Relaxed structures from a DFT study of one Ne atom in amorphous SiO2 with one OH group to six Si (modelled as Si36O75H6)

They can include metastable forms, forms that only their symmetry keeps from distorting, and reference structures, such as a clean host or a free molecule. Many lattices were held, and may come from another functional. Learned potentials proposed many of the starting structures, and made any amorphous part.

A cell of the film with one added Ne (6 H, 1 Ne, 75 O and 36 Si atoms), relaxed in r2SCAN+rVV10:
118
Lattice="11.7475 0.0264 -0.0917 0.0264 11.8436 -0.0586 -0.0916 -0.0584 12.0127" pbc="T T T"
Si 2.803 6.467 0.083
Si 5.592 10.462 0.116
O 9.128 10.765 0.277
Si 9.986 7.433 0.366
O 1.959 7.809 0.426
O 9.597 5.883 0.502
O 0.504 9.981 0.471
O 2.024 5.147 0.562
Si 9.504 0.447 0.654
O 11.122 0.491 0.831
Si 10.026 4.351 0.806
O 4.267 6.681 0.75
O 4.945 9.289 1.008
O 6.008 11.756 0.99
Si 2.724 1.573 1.128
O 1.963 0.164 1.316
Si 0.552 11.296 1.401
O 1.783 2.765 1.646
O 11.451 4.355 1.551
O 8.908 3.624 1.732
Si 1.308 4.297 1.723
Si 4.772 7.861 1.742
O 10.442 8.06 1.775
O 4.096 1.546 1.977
O 8.901 0.989 2.06
Si 5.597 1.004 2.186
O 6.639 2.239 2.16
O 6.203 7.463 2.4
Si 8.216 2.384 2.537
O 7.49 9.779 2.835
O 3.609 8.02 2.864
O 0.355 10.889 2.949
O 1.751 4.993 3.106
H 6.991 10.566 3.106
Si 10.186 7.797 3.341
Si 7.183 8.3 3.399
O 5.715 0.186 3.594
O 8.604 7.554 3.591
O 10.99 6.463 3.761
O 8.372 2.57 4.147
Si 3.27 8.791 4.234
O 10.779 9.048 4.159
Si 0.332 9.983 4.282
O 4.147 10.132 4.288
O 1.694 9.074 4.38
O 2.246 2.9 4.594
Si 1.908 4.484 4.622
O 6.957 4.633 4.713
O 6.439 8.353 4.832
Si 4.813 11.517 4.763
O 4.94 2.684 4.902
H 5.366 3.556 4.921
O 9.641 4.646 5.043
Si 10.903 5.617 5.134
O 3.527 0.626 5.152
Si 8.279 3.808 5.196
H 6.669 5.405 5.234
Si 3.482 2.223 5.393
O 0.505 4.711 5.415
O 3.148 5.202 5.357
H 3.254 6.169 5.421
O 3.872 7.834 5.44
O 0.166 10.921 5.581
Si 5.424 7.899 5.985
O 5.788 11.299 6.031
O 10.741 6.684 6.331
O 5.9 6.427 6.477
O 8.149 3.467 6.788
H 0.223 3.346 6.948
O 3.111 2.496 6.957
O 5.515 8.947 7.19
Si 0.042 10.77 7.188
Si 6.163 10.428 7.344
O 5.063 4.134 7.447
O 11.378 2.927 7.477
O 7.754 10.265 7.487
O 1.145 9.677 7.616
O 10.338 10.263 7.555
Si 5.713 5.553 7.848
Si 10.16 6.749 7.838
O 0.337 0.342 7.928
O 9.048 7.954 7.915
Si 3.663 3.568 8.015
Si 8.354 4.228 8.219
O 9.575 5.28 8.188
O 2.316 7.428 8.223
Si 9.035 9.565 8.184
O 2.649 4.818 8.264
O 7.103 5.218 8.549
Si 0.072 1.769 8.627
Si 1.977 8.917 8.747
O 5.524 11.116 8.659
O 4.702 6.379 8.789
O 11.392 7.067 8.815
Si 3.084 6.221 8.946
O 3.414 9.615 8.954
O 3.127 0.344 9.316
O 3.899 2.848 9.444
O 8.473 3.128 9.4
O 1.355 2.211 9.511
Si 4.138 10.941 9.481
O 10.6 1.625 9.578
H 11.222 7.181 9.768
O 8.964 9.845 9.781
Si 2.824 1.77 9.999
O 1.21 8.989 10.169
Si 9.501 2.418 10.435
O 2.798 6.26 10.511
O 4.387 10.858 11.065
Si 8.351 9.667 11.264
O 6.76 9.873 11.275
O 8.854 1.322 11.45
O 10.128 3.565 11.389
O 11.176 7.662 11.402
O 2.97 1.74 11.588
Ne 6.571 4.231 11.655
Si 0.749 8.604 11.654
O 8.627 8.155 11.775

A cell of the film with one added Ne (6 H, 1 Ne, 75 O and 36 Si atoms), relaxed in r2SCAN+rVV10:
118
Lattice="11.7475 0.0264 -0.0917 0.0264 11.8436 -0.0586 -0.0916 -0.0584 12.0127" pbc="T T T"
Si 2.798 6.463 0.08
Si 5.592 10.451 0.116
O 9.131 10.755 0.28
Si 9.989 7.425 0.366
O 1.959 7.808 0.422
O 9.603 5.874 0.5
O 0.504 9.978 0.465
O 2.015 5.146 0.558
Si 9.506 0.438 0.655
O 4.262 6.675 0.747
O 11.123 0.486 0.834
Si 10.028 4.341 0.807
O 4.946 9.281 1.012
O 6.004 11.749 0.986
Si 2.727 1.569 1.125
O 1.965 0.16 1.311
Si 0.554 11.291 1.398
O 1.786 2.761 1.639
O 11.45 4.343 1.559
O 8.905 3.615 1.727
Si 1.308 4.292 1.721
Si 4.769 7.851 1.742
O 10.447 8.051 1.774
O 4.096 1.539 1.979
O 8.9 0.98 2.058
Si 5.597 0.995 2.185
O 6.639 2.229 2.161
O 6.198 7.449 2.402
Si 8.216 2.376 2.536
O 7.485 9.766 2.824
O 3.604 8.012 2.862
O 0.361 10.88 2.946
O 1.756 4.986 3.104
H 6.986 10.553 3.095
Si 10.186 7.791 3.34
Si 7.181 8.289 3.395
O 5.716 0.175 3.592
O 8.604 7.546 3.585
O 10.991 6.458 3.764
O 8.374 2.565 4.144
Si 3.269 8.781 4.233
O 10.777 9.043 4.157
Si 0.332 9.976 4.281
O 4.149 10.12 4.29
O 1.693 9.066 4.382
O 2.246 2.889 4.587
Si 1.907 4.473 4.618
O 6.952 4.62 4.72
O 6.441 8.344 4.831
Si 4.814 11.506 4.762
O 4.939 2.672 4.9
H 5.367 3.543 4.923
O 9.635 4.645 5.044
Ne 8.86 11.542 4.96
Si 10.903 5.609 5.134
O 3.527 0.614 5.15
Si 8.279 3.8 5.197
H 6.665 5.393 5.24
Si 3.48 2.212 5.389
O 0.5 4.695 5.408
O 3.144 5.191 5.359
H 3.253 6.159 5.418
O 3.873 7.821 5.436
O 0.167 10.916 5.578
Si 5.424 7.89 5.982
O 5.791 11.29 6.03
O 10.749 6.673 6.335
O 5.902 6.419 6.476
O 8.153 3.452 6.789
H 0.225 3.334 6.943
O 3.105 2.486 6.952
O 5.51 8.939 7.186
Si 0.041 10.763 7.186
Si 6.162 10.417 7.343
O 5.057 4.125 7.436
O 11.382 2.919 7.476
O 7.752 10.247 7.491
O 1.14 9.664 7.61
O 10.336 10.262 7.555
Si 5.71 5.541 7.844
Si 10.167 6.736 7.842
O 0.341 0.334 7.926
O 9.06 7.945 7.92
Si 3.659 3.559 8.009
Si 8.353 4.215 8.219
O 9.571 5.271 8.188
O 2.316 7.419 8.218
Si 9.037 9.556 8.187
O 2.645 4.807 8.264
O 7.098 5.201 8.545
Si 0.076 1.761 8.627
Si 1.975 8.908 8.741
O 5.524 11.106 8.657
O 4.7 6.364 8.789
O 11.4 7.044 8.82
Si 3.081 6.211 8.943
O 3.411 9.608 8.946
O 3.128 0.335 9.318
O 3.902 2.838 9.435
O 8.474 3.12 9.405
O 1.358 2.202 9.512
Si 4.137 10.93 9.478
O 10.604 1.618 9.576
H 11.228 7.163 9.772
O 8.966 9.838 9.784
Si 2.828 1.763 9.998
O 1.208 8.984 10.163
Si 9.505 2.408 10.436
O 2.793 6.253 10.508
O 4.386 10.84 11.063
Si 8.353 9.657 11.267
O 6.761 9.864 11.277
O 8.859 1.309 11.447
O 10.134 3.554 11.391
O 11.176 7.657 11.399
O 2.982 1.735 11.587
Si 0.749 8.601 11.649
O 8.628 8.145 11.777

A cell of the film with one added Ne (6 H, 1 Ne, 75 O and 36 Si atoms), relaxed in r2SCAN+rVV10:
118
Lattice="11.7475 0.0264 -0.0917 0.0264 11.8436 -0.0586 -0.0916 -0.0584 12.0127" pbc="T T T"
Si 2.799 6.46 0.085
Si 5.591 10.452 0.118
O 9.128 10.749 0.282
Si 9.984 7.418 0.372
O 1.951 7.8 0.43
O 9.594 5.868 0.508
O 0.501 9.974 0.469
O 2.027 5.137 0.564
Si 9.501 0.432 0.66
O 11.117 0.48 0.841
Si 10.027 4.338 0.815
O 4.263 6.678 0.75
O 4.941 9.284 1.015
O 6.008 11.748 0.989
Si 2.72 1.563 1.132
O 1.957 0.155 1.328
Si 0.547 11.284 1.406
O 1.784 2.758 1.649
O 11.454 4.349 1.554
O 8.912 3.608 1.744
Si 1.311 4.29 1.726
Si 4.768 7.854 1.746
O 10.445 8.042 1.782
O 4.095 1.534 1.977
O 8.891 0.972 2.063
Si 5.596 0.994 2.186
O 6.636 2.23 2.16
O 6.198 7.455 2.404
Si 8.212 2.369 2.543
O 7.495 9.766 2.84
O 3.604 8.011 2.867
O 0.348 10.868 2.951
O 1.754 4.986 3.109
H 6.996 10.554 3.108
Si 10.184 7.777 3.347
Si 7.183 8.287 3.402
O 5.715 0.176 3.594
O 8.601 7.537 3.592
Ne 11.32 2.068 3.674
O 10.983 6.439 3.765
O 8.358 2.549 4.155
Si 3.269 8.782 4.237
O 10.779 9.025 4.167
Si 0.327 9.966 4.287
O 4.146 10.122 4.29
O 1.693 9.064 4.387
O 2.263 2.895 4.591
Si 1.916 4.476 4.623
O 6.966 4.625 4.723
O 6.44 8.342 4.837
Si 4.815 11.505 4.764
O 4.952 2.672 4.916
H 5.374 3.546 4.932
O 9.652 4.609 5.049
Si 10.904 5.593 5.138
O 3.532 0.617 5.156
Si 8.28 3.788 5.204
H 6.679 5.396 5.245
Si 3.49 2.214 5.398
O 0.512 4.697 5.418
O 3.154 5.198 5.359
H 3.257 6.165 5.424
O 3.872 7.825 5.443
O 0.157 10.909 5.582
Si 5.423 7.888 5.988
O 5.792 11.285 6.031
O 10.735 6.66 6.335
O 5.898 6.416 6.481
O 8.147 3.449 6.798
H 0.226 3.331 6.942
O 3.109 2.485 6.96
O 5.512 8.935 7.194
Si 0.037 10.758 7.191
Si 6.161 10.416 7.347
O 11.379 2.914 7.47
O 5.057 4.123 7.451
O 7.751 10.248 7.493
O 1.143 9.666 7.616
O 10.335 10.248 7.56
Si 10.157 6.731 7.843
O 0.33 0.33 7.93
Si 5.708 5.542 7.851
O 9.046 7.937 7.917
Si 3.658 3.557 8.02
Si 8.348 4.213 8.227
O 9.57 5.264 8.199
O 2.312 7.417 8.222
Si 9.032 9.548 8.189
O 2.644 4.806 8.27
Si 0.069 1.76 8.626
O 7.097 5.205 8.551
Si 1.973 8.905 8.748
O 5.519 11.107 8.658
O 4.698 6.367 8.793
O 11.39 7.051 8.817
Si 3.079 6.211 8.948
O 3.41 9.602 8.957
O 3.122 0.331 9.318
O 3.895 2.834 9.447
O 8.464 3.118 9.414
O 1.352 2.2 9.51
Si 4.134 10.929 9.481
O 10.597 1.622 9.576
H 11.22 7.167 9.77
O 8.962 9.825 9.787
Si 2.819 1.757 10.001
O 1.205 8.976 10.169
Si 9.498 2.406 10.442
O 2.791 6.255 10.513
O 4.386 10.846 11.066
Si 8.349 9.65 11.27
O 6.758 9.86 11.278
O 10.127 3.549 11.399
O 11.169 7.652 11.404
O 8.856 1.303 11.451
O 2.963 1.724 11.591
Si 0.743 8.594 11.655
O 8.622 8.139 11.786

A cell of the film with one added Ne (6 H, 1 Ne, 75 O and 36 Si atoms), relaxed in r2SCAN+rVV10:
118
Lattice="11.7475 0.0264 -0.0917 0.0264 11.8436 -0.0586 -0.0916 -0.0584 12.0127" pbc="T T T"
Si 2.797 6.452 0.076
Si 5.59 10.448 0.121
O 9.136 10.749 0.28
Si 9.984 7.421 0.36
O 1.954 7.795 0.421
O 2.016 5.132 0.548
O 9.598 5.869 0.493
O 0.508 9.97 0.471
Si 9.513 0.432 0.656
O 11.13 0.48 0.837
Si 10.027 4.338 0.801
O 4.258 6.665 0.752
O 4.938 9.27 1.005
O 6.004 11.735 1.005
Si 2.728 1.568 1.123
O 1.972 0.155 1.306
Si 0.562 11.285 1.399
O 1.781 2.754 1.642
O 11.447 4.343 1.554
O 8.904 3.609 1.721
Si 1.306 4.286 1.716
Si 4.765 7.845 1.742
O 10.441 8.044 1.77
O 4.098 1.54 1.975
O 8.904 0.975 2.058
Si 5.595 0.992 2.191
O 6.641 2.223 2.16
O 6.195 7.449 2.403
Si 8.218 2.371 2.533
O 7.483 9.765 2.826
O 3.602 8.009 2.865
O 0.372 10.877 2.949
O 1.753 4.987 3.095
H 6.988 10.553 3.101
Si 10.183 7.787 3.336
Si 7.179 8.288 3.396
O 5.709 0.179 3.602
O 8.601 7.543 3.585
O 10.987 6.454 3.76
O 8.377 2.558 4.142
O 10.777 9.04 4.149
Si 3.268 8.778 4.237
Si 0.333 9.97 4.28
O 4.142 10.12 4.292
O 1.691 9.057 4.387
O 2.244 2.891 4.58
Si 1.911 4.476 4.61
O 6.964 4.62 4.716
O 6.441 8.347 4.832
Si 4.807 11.506 4.768
O 4.935 2.671 4.903
H 5.356 3.545 4.927
O 9.648 4.63 5.042
Si 10.906 5.607 5.132
O 3.519 0.614 5.155
Si 8.286 3.794 5.195
H 6.677 5.393 5.237
O 3.156 5.19 5.341
Si 3.473 2.213 5.389
O 0.511 4.707 5.408
H 3.262 6.157 5.411
O 3.875 7.82 5.44
O 0.161 10.91 5.577
Si 5.426 7.89 5.985
O 5.782 11.289 6.037
O 10.74 6.67 6.331
O 5.907 6.419 6.474
O 8.157 3.449 6.788
O 3.093 2.493 6.949
H 0.232 3.342 6.942
O 5.514 8.936 7.192
Si 0.041 10.766 7.184
Si 6.164 10.416 7.347
O 5.049 4.128 7.429
O 11.386 2.927 7.473
O 7.755 10.251 7.482
O 1.145 9.675 7.613
O 10.339 10.263 7.559
Si 5.708 5.54 7.84
Si 10.163 6.736 7.84
O 0.342 0.341 7.915
O 9.058 7.947 7.92
Si 3.646 3.572 8
Si 8.352 4.212 8.219
O 2.635 4.824 8.245
O 9.567 5.272 8.191
O 2.322 7.432 8.219
Si 9.037 9.558 8.186
O 7.093 5.192 8.544
Si 0.076 1.765 8.62
Si 1.978 8.918 8.745
O 5.533 11.104 8.665
O 4.7 6.365 8.784
O 11.401 7.044 8.813
Si 3.081 6.218 8.938
O 3.412 9.621 8.954
O 3.146 0.352 9.316
O 3.883 2.865 9.434
O 8.473 3.116 9.405
O 1.353 2.201 9.512
Si 4.144 10.94 9.485
O 10.601 1.617 9.565
H 11.23 7.162 9.766
O 8.96 9.84 9.782
Si 2.826 1.775 9.997
O 1.208 8.984 10.166
Si 9.508 2.405 10.432
O 2.795 6.25 10.504
Ne 6.084 1.622 10.729
O 4.387 10.849 11.07
Si 8.351 9.656 11.266
O 6.76 9.866 11.281
O 8.872 1.304 11.447
O 10.137 3.552 11.386
O 11.172 7.656 11.395
O 2.979 1.744 11.586
Si 0.747 8.594 11.65
O 8.623 8.142 11.772

A cell of the film with one added Ne (6 H, 1 Ne, 75 O and 36 Si atoms), relaxed in r2SCAN+rVV10:
118
Lattice="11.7475 0.0264 -0.0917 0.0264 11.8436 -0.0586 -0.0916 -0.0584 12.0127" pbc="T T T"
Si 2.806 6.451 0.093
Si 5.573 10.449 0.124
O 9.107 10.741 0.271
Si 9.968 7.416 0.357
O 1.946 7.783 0.438
O 9.581 5.866 0.503
O 0.494 9.955 0.494
Si 9.483 0.424 0.648
O 2.04 5.125 0.572
O 11.101 0.467 0.826
Si 10.012 4.339 0.827
O 4.266 6.676 0.762
O 4.923 9.29 1.033
O 5.996 11.75 0.985
Si 2.706 1.57 1.125
O 1.946 0.159 1.302
Si 0.539 11.285 1.402
O 11.447 4.359 1.553
O 1.768 2.756 1.664
Si 1.304 4.292 1.733
O 8.9 3.618 1.766
Si 4.761 7.856 1.758
O 10.406 8.056 1.765
O 4.083 1.539 1.966
O 8.886 0.975 2.054
Si 5.583 0.997 2.182
O 6.629 2.228 2.164
O 6.196 7.464 2.409
Si 8.205 2.367 2.549
O 7.484 9.781 2.837
O 3.598 7.999 2.882
O 0.355 10.895 2.957
O 1.736 4.999 3.114
H 6.983 10.567 3.107
Si 10.166 7.798 3.334
Si 7.172 8.305 3.406
O 5.694 0.179 3.591
O 8.588 7.554 3.604
O 10.974 6.463 3.748
O 10.763 9.05 4.144
O 8.356 2.543 4.162
Si 3.253 8.783 4.242
Si 0.32 9.977 4.282
O 4.117 10.132 4.278
O 1.674 9.058 4.383
O 2.212 2.914 4.608
Si 1.889 4.5 4.633
O 6.948 4.612 4.721
O 6.421 8.37 4.835
Si 4.777 11.518 4.753
O 4.911 2.686 4.879
H 5.353 3.55 4.915
O 9.637 4.627 5.018
O 3.49 0.632 5.123
Si 10.878 5.625 5.124
Si 8.276 3.794 5.199
H 6.666 5.393 5.232
Si 3.457 2.227 5.383
O 0.491 4.745 5.432
O 3.136 5.21 5.366
H 3.244 6.177 5.436
O 3.86 7.844 5.459
O 0.153 10.907 5.586
Si 5.417 7.904 5.993
O 5.732 11.309 6.036
O 10.672 6.7 6.307
O 5.896 6.427 6.468
O 8.164 3.477 6.798
O 3.109 2.486 6.953
H 0.201 3.352 6.956
O 5.518 8.948 7.201
Si 0.019 10.757 7.192
Si 6.132 10.444 7.345
O 5.059 4.129 7.445
O 11.354 2.926 7.479
O 10.313 10.247 7.548
O 7.728 10.321 7.474
O 1.126 9.673 7.632
Si 5.706 5.552 7.838
Si 10.092 6.794 7.812
O 0.302 0.335 7.924
O 8.946 7.969 7.859
Si 3.663 3.554 8.014
Si 8.355 4.241 8.229
O 9.565 5.312 8.211
O 2.279 7.405 8.243
Si 8.988 9.577 8.163
O 2.651 4.803 8.278
O 7.093 5.22 8.546
Si 0.053 1.764 8.624
O 5.493 11.117 8.666
O 4.694 6.384 8.773
O 11.307 7.218 8.768
Si 1.953 8.901 8.758
Si 3.081 6.211 8.952
O 3.399 9.59 8.954
O 3.089 0.317 9.333
O 3.898 2.816 9.434
O 8.472 3.142 9.412
O 1.346 2.203 9.492
Si 4.11 10.92 9.489
O 10.591 1.627 9.586
H 11.163 7.272 9.731
O 8.924 9.834 9.765
Si 2.807 1.757 9.995
Ne 0.345 4.799 10.125
O 1.207 8.982 10.191
Si 9.482 2.403 10.445
O 2.819 6.249 10.522
O 4.363 10.835 11.073
Si 8.327 9.647 11.254
O 6.734 9.848 11.283
O 8.831 1.289 11.436
O 10.099 3.527 11.426
O 11.167 7.642 11.402
O 2.945 1.751 11.586
O 8.614 8.131 11.747
Si 0.74 8.583 11.669

A cell of the film with one added Ne (6 H, 1 Ne, 75 O and 36 Si atoms), relaxed in r2SCAN+rVV10:
118
Lattice="11.7475 0.0264 -0.0917 0.0264 11.8436 -0.0586 -0.0916 -0.0584 12.0127" pbc="T T T"
Si 2.835 6.469 0.068
Si 5.623 10.467 0.105
O 9.162 10.768 0.265
Si 10.013 7.439 0.358
O 1.985 7.807 0.414
O 2.064 5.144 0.545
O 9.622 5.889 0.497
O 0.539 9.982 0.464
Si 9.539 0.45 0.643
O 4.298 6.688 0.735
O 11.157 0.494 0.819
Si 10.055 4.358 0.794
O 4.976 9.295 1
O 6.037 11.763 0.977
Si 2.759 1.579 1.114
O 1.999 0.168 1.298
Si 0.588 11.301 1.388
O 11.484 4.361 1.53
O 1.812 2.766 1.631
O 8.941 3.626 1.723
Si 1.341 4.3 1.705
Si 4.802 7.866 1.73
O 10.472 8.066 1.766
O 8.935 0.991 2.048
O 4.129 1.554 1.966
O 6.674 2.242 2.15
Si 5.629 1.01 2.175
O 6.231 7.469 2.391
Si 8.25 2.386 2.526
O 3.635 8.023 2.85
O 7.519 9.785 2.822
O 0.392 10.898 2.939
O 1.781 4.996 3.089
H 7.02 10.572 3.094
Si 10.216 7.805 3.332
Si 7.213 8.306 3.388
O 5.747 0.191 3.582
O 8.633 7.562 3.58
O 11.018 6.47 3.753
O 8.406 2.571 4.136
O 10.811 9.057 4.147
Si 3.3 8.795 4.22
Si 0.364 9.991 4.271
O 4.18 10.134 4.271
O 1.725 9.081 4.37
O 2.277 2.902 4.576
Si 1.938 4.486 4.604
O 6.989 4.633 4.7
Si 4.843 11.519 4.75
O 6.47 8.361 4.822
O 4.97 2.685 4.89
H 5.394 3.558 4.911
O 9.672 4.65 5.032
O 3.556 0.627 5.138
Si 10.934 5.621 5.123
Si 8.312 3.81 5.184
H 6.703 5.407 5.218
O 3.178 5.205 5.339
Si 3.51 2.225 5.378
O 0.535 4.713 5.399
H 3.283 6.172 5.403
O 3.902 7.837 5.425
O 0.197 10.929 5.571
Si 5.453 7.903 5.972
O 5.816 11.301 6.02
O 10.776 6.683 6.325
O 5.933 6.431 6.462
O 8.18 3.467 6.775
O 3.137 2.499 6.941
H 0.261 3.351 6.936
O 5.539 8.949 7.179
Si 0.07 10.776 7.178
Si 6.19 10.429 7.332
O 5.088 4.139 7.424
O 11.415 2.933 7.466
O 7.78 10.261 7.474
O 10.365 10.271 7.541
O 1.171 9.681 7.606
Si 5.741 5.555 7.83
Si 10.191 6.748 7.83
O 0.366 0.347 7.919
O 9.082 7.956 7.903
Si 3.69 3.572 7.997
Si 8.381 4.227 8.206
O 2.676 4.821 8.249
O 9.6 5.282 8.178
O 2.344 7.432 8.21
Si 9.064 9.567 8.172
O 7.127 5.215 8.534
Si 0.106 1.776 8.618
O 5.552 11.118 8.647
Si 2.004 8.92 8.736
O 4.73 6.38 8.772
O 11.422 7.063 8.81
Si 3.112 6.224 8.93
O 3.44 9.619 8.944
O 3.158 0.349 9.307
O 3.933 2.852 9.425
O 8.499 3.127 9.387
O 1.389 2.216 9.502
Si 4.167 10.943 9.47
O 10.635 1.638 9.57
H 11.25 7.181 9.763
O 8.994 9.847 9.769
Si 2.859 1.777 9.987
O 1.237 8.991 10.159
Si 9.53 2.424 10.424
O 2.829 6.264 10.497
O 4.416 10.859 11.054
Si 8.382 9.671 11.253
O 6.79 9.881 11.263
O 8.89 1.324 11.437
O 10.149 3.577 11.375
O 11.201 7.667 11.392
O 3.013 1.751 11.576
Ne 6.439 4.027 11.568
Si 0.778 8.605 11.644
O 8.654 8.159 11.767

A cell of the film with one added Ne (6 H, 1 Ne, 75 O and 36 Si atoms), relaxed in r2SCAN+rVV10:
118
Lattice="12.1212 -0.1404 -0.359 -0.1419 11.7578 -0.3131 -0.3611 -0.3112 11.8695" pbc="T T T"
O 7.963 0.911 -0.181
O 9.277 9.611 -0.197
O 0.423 0.03 0.019
Si 1.936 0.569 0.193
Si 7.616 4.337 0.203
O 10.511 1.401 0.275
O 8.806 3.323 0.594
O 7.943 5.868 0.572
Si 9.006 1.722 0.75
O 1.781 2.081 0.732
Si 2.228 3.623 0.756
O 6.284 3.78 0.91
O 2.536 11.332 0.929
O 3.461 7.653 1.175
O 3.726 3.609 1.335
Si 9.757 9.269 1.307
O 11.373 9.269 1.35
O 1.285 4.583 1.655
O 9.356 7.765 1.739
Si 5.103 4.171 1.919
Si 8.032 6.851 1.86
O 6.819 7.94 1.895
O 5.033 5.768 2.044
O 8.855 1.239 2.278
O 0.451 7.066 2.251
O 9.129 10.371 2.301
Si 3.967 6.892 2.505
Si 2.109 10.941 2.455
Si 0.232 8.603 2.708
O 1.637 9.404 2.656
Si 1.21 5.739 2.788
O 5.767 10.212 2.796
O 1.029 0.174 3.132
O 8.063 5.854 3.133
O 2.711 6.186 3.236
Si 6.134 8.684 3.157
Si 9.287 0.073 3.325
O 5.431 3.52 3.342
O 3.352 11.142 3.443
O 4.745 7.902 3.5
O 5.615 0.94 3.793
O 11.684 8.485 3.825
Si 4.921 11.193 3.772
O 10.786 0.33 3.881
O 0.353 2.538 4.069
O 0.406 5.166 4.059
H 7.994 6.138 4.052
Si 0.199 0.945 4.266
O 3.321 2.296 4.258
Si 4.943 2.336 4.296
H 7.467 0.64 4.441
O 7.156 8.666 4.404
O 8.26 0.094 4.573
H 2.863 1.868 4.995
Si 0.232 3.866 4.985
O 10.867 3.678 5.29
Si 11.174 8.68 5.335
O 5.052 10.797 5.332
O 9.583 9.027 5.402
O 0.865 0.586 5.706
Si 8.045 8.646 5.737
O 5.504 2.603 5.778
H 5.911 10.679 5.764
O 1.353 3.929 6.154
O 11.454 7.32 6.162
Ne 2.614 8.53 6.24
O 7.97 7.106 6.256
O -0.095 10.008 6.365
O 4.71 5.01 6.691
Si 0.398 11.49 6.728
Si 10.385 3.997 6.797
O 8.934 4.713 6.81
O 7.37 9.649 6.839
Si 4.866 3.428 7.003
H 5.336 5.616 7.113
O 3.386 2.796 7.31
O 11.504 5.005 7.429
O 11.473 0.3 7.526
Si 8.465 6.138 7.457
Si 1.945 3.501 7.594
Si 11.319 6.598 7.604
O 1.753 11.512 7.615
O 10.372 2.675 7.718
O 9.791 6.793 8.144
O 5.888 3.192 8.227
Si 11.562 1.732 8.277
O 0.897 2.5 8.313
O 7.21 5.975 8.45
Si 7.2 9.773 8.458
O 2.252 4.704 8.643
O 3.553 10.194 8.941
O 7.057 11.335 8.927
O 0.284 7.291 9.002
O 5.864 9.012 8.992
O 8.498 9.05 9.102
Si 2.11 10.888 9.058
H 7.238 5.343 9.191
O 0.932 9.82 9.349
Si 5.662 3.123 9.811
O 11.38 1.517 9.863
Si 4.691 9.628 9.939
O 9.866 11.039 9.896
Si 2.869 4.66 10.138
Si 0.356 8.505 10.07
O 4.275 3.85 10.186
O 10.96 8.627 10.187
Si 9.589 9.477 10.213
O 5.669 1.573 10.253
O 6.925 3.941 10.469
O 2.293 0.201 10.602
Si 6.501 0.228 10.578
O 3.119 6.156 10.663
O 5.336 10.848 10.808
Si 10.926 0.389 10.927
O 4.025 8.562 10.932
O 1.837 3.896 11.118
O 1.386 8.084 11.244
Si 2.902 7.536 11.465

A cell of the film with one added Ne (6 H, 1 Ne, 75 O and 36 Si atoms), relaxed in r2SCAN+rVV10:
118
Lattice="12.1212 -0.1404 -0.359 -0.1419 11.7578 -0.3131 -0.3611 -0.3112 11.8695" pbc="T T T"
O 7.961 0.921 -0.181
O 9.27 9.615 -0.198
O 0.421 0.04 0.022
Si 1.932 0.583 0.195
Si 7.613 4.345 0.205
O 10.508 1.409 0.279
O 8.803 3.332 0.598
O 7.94 5.876 0.573
O 1.773 2.095 0.732
Si 9.003 1.731 0.752
Si 2.224 3.636 0.758
O 6.28 3.789 0.912
O 2.536 11.348 0.93
O 3.454 7.658 1.175
O 3.722 3.617 1.338
Si 9.752 9.276 1.306
O 11.368 9.277 1.344
O 1.282 4.595 1.659
O 9.353 7.772 1.742
Si 5.099 4.178 1.922
Si 8.028 6.859 1.861
O 6.816 7.949 1.894
O 5.028 5.775 2.047
O 8.85 1.247 2.28
O 0.444 7.075 2.26
O 9.124 10.379 2.299
Si 3.963 6.901 2.506
Si 2.106 10.951 2.454
O 1.633 9.413 2.646
Si 0.227 8.616 2.707
Si 1.206 5.75 2.794
O 5.763 10.221 2.792
O 1.025 0.181 3.132
O 8.057 5.863 3.134
O 2.707 6.197 3.241
Si 6.13 8.693 3.155
Si 9.282 0.08 3.325
O 5.427 3.527 3.344
O 3.346 11.149 3.444
O 4.742 7.912 3.498
O 5.611 0.948 3.793
O 11.676 8.511 3.822
Si 4.916 11.2 3.77
O 10.781 0.337 3.881
O 0.349 2.544 4.072
O 0.403 5.173 4.064
H 7.989 6.147 4.053
Si 0.194 0.951 4.267
O 3.317 2.304 4.261
Si 4.939 2.343 4.298
H 7.465 0.647 4.445
O 7.15 8.676 4.403
O 8.256 0.098 4.574
H 2.86 1.872 4.996
Si 0.229 3.871 4.989
O 10.865 3.684 5.293
Si 11.167 8.693 5.334
O 5.049 10.802 5.329
O 9.576 9.035 5.404
Ne 2.557 8.737 5.648
O 0.861 0.589 5.706
Si 8.037 8.654 5.737
O 5.501 2.606 5.78
H 5.908 10.687 5.762
O 1.351 3.933 6.157
O 11.452 7.328 6.153
O 7.962 7.115 6.256
O -0.106 10.017 6.375
O 4.708 5.015 6.688
Si 0.391 11.499 6.732
Si 10.383 4.008 6.8
O 8.932 4.724 6.812
O 7.361 9.657 6.84
Si 4.864 3.434 7.004
H 5.334 5.622 7.109
O 3.385 2.802 7.315
O 11.502 5.019 7.427
O 11.466 0.314 7.527
Si 8.463 6.15 7.458
Si 1.944 3.508 7.597
Si 11.318 6.612 7.598
O 1.747 11.522 7.618
O 10.37 2.69 7.725
O 9.791 6.809 8.137
O 5.887 3.201 8.228
Si 11.559 1.743 8.281
O 0.895 2.509 8.319
O 7.213 5.987 8.456
Si 7.194 9.783 8.459
O 2.251 4.713 8.644
O 3.548 10.206 8.946
O 7.052 11.344 8.928
O 0.282 7.308 8.995
O 5.858 9.022 8.996
O 8.493 9.06 9.101
Si 2.106 10.901 9.061
H 7.241 5.352 9.195
O 0.927 9.835 9.356
Si 5.659 3.132 9.812
O 11.376 1.526 9.867
Si 4.687 9.64 9.944
O 9.863 11.047 9.899
Si 2.868 4.67 10.139
Si 0.351 8.516 10.07
O 4.273 3.86 10.188
O 10.954 8.635 10.187
Si 9.584 9.485 10.213
O 5.665 1.583 10.255
O 6.923 3.948 10.471
O 2.289 0.217 10.603
Si 6.497 0.238 10.579
O 3.12 6.168 10.66
O 5.333 10.858 10.812
Si 10.923 0.397 10.931
O 4.019 8.575 10.938
O 1.835 3.911 11.121
O 1.38 8.09 11.243
Si 2.897 7.545 11.466
